Relaxed crystal structures

HfTaN3 (I4/m), no spin, relaxed in r2SCAN:
{"group": "I4/m", "cell": {"a": 11.888, "c": 3.904}, "sites": [["Hf", "8h", 0.0888, 0.3588, 0], ["Ta", "8h", 0.1206, 0.7987, 0], ["N", "8h", 0.0428, 0.1867, 0], ["N", "8h", 0.0879, 0.6135, 0], ["N", "8h", 0.2644, 0.334, 0]]}

Mg3Sc7N9 (Amm2), relaxed in r2SCAN:
{"group": "Amm2", "cell": {"a": 4.467, "b": 4.47, "c": 22.423}, "sites": [["Mg", "2a", 0, 0, 0.1046], ["N", "2a", 0, 0, 0.1995], ["Sc", "2a", 0, 0, 0.2954], ["N", "2a", 0, 0, 0.4017], ["Mg", "2a", 0, 0, 0.5001], ["N", "2a", 0, 0, 0.5957], ["Sc", "2a", 0, 0, 0.6925], ["N", "2a", 0, 0, 0.7999], ["Sc", "2a", 0, 0, 0.8913], ["Mg", "2b", 0.5, 0, -0.0001], ["N", "2b", 0.5, 0, 0.0948], ["Sc", "2b", 0.5, 0, 0.1948], ["N", "2b", 0.5, 0, 0.2971], ["Sc", "2b", 0.5, 0, 0.4024], ["N", "2b", 0.5, 0, 0.4976], ["Sc", "2b", 0.5, 0, 0.5922], ["N", "2b", 0.5, 0, 0.6977], ["Sc", "2b", 0.5, 0, 0.7952], ["N", "2b", 0.5, 0, 0.9014]]}

Sc2Ta3N7 (C2/m), relaxed in r2SCAN:
{"group": "C2/m", "cell": {"a": 10.448, "b": 4.095, "c": 10.126, "beta": 124.9}, "sites": [["Ta", "2c", 0, 0, 0.5], ["Ta", "4i", 0.8206, 0, 0.1413], ["Sc", "4i", 0.2327, 0, 0.3063], ["N", "2d", 0, 0.5, 0.5], ["N", "4i", 0.0319, 0, 0.3056], ["N", "4i", 0.2475, 0, 0.0969], ["N", "4i", 0.7698, 0, 0.3047]]}

Sc6WN8 (Fm-3m), relaxed in r2SCANh:
{"group": "Fm-3m", "cell": {"a": 8.911}, "sites": [["W", "4a", 0, 0, 0], ["Sc", "24d", 0, 0.25, 0.25], ["N", "8c", 0.25, 0.25, 0.25], ["N", "24e", 0.2279, 0, 0]]}

Sc6WN8 (Fmm2), relaxed in r2SCAN:
{"group": "Fmm2", "cell": {"a": 12.437, "b": 9.011, "c": 6.337}, "sites": [["W", "4a", 0, 0, 0.02], ["Sc", "8d", 0.2588, 0, -0.0274], ["Sc", "16e", 0.123, 0.2636, 0.227], ["N", "8c", 0, 0.2189, -0.0262], ["N", "8b", 0.25, 0.25, -0.0283], ["N", "8d", 0.1203, 0, 0.2045], ["N", "8d", 0.1319, 0, 0.7412]]}

Sc6WN8 (R-3m), relaxed in r2SCAN:
{"group": "R-3m", "cell": {"a": 6.414, "c": 31.012}, "sites": [["W", "6c", 0, 0, 0.3192], ["Sc", "6c", 0, 0, 0.0751], ["Sc", "18h", 0.496, 0.504, 0.0852], ["Sc", "3b", 0, 0, 0.5], ["Sc", "9d", 0.5, 0, 0.5], ["N", "6c", 0, 0, 0.3803], ["N", "18h", 0.8141, 0.1859, 0.0432], ["N", "6c", 0, 0, 0.2054], ["N", "18h", 0.1656, 0.8344, 0.1239]]}
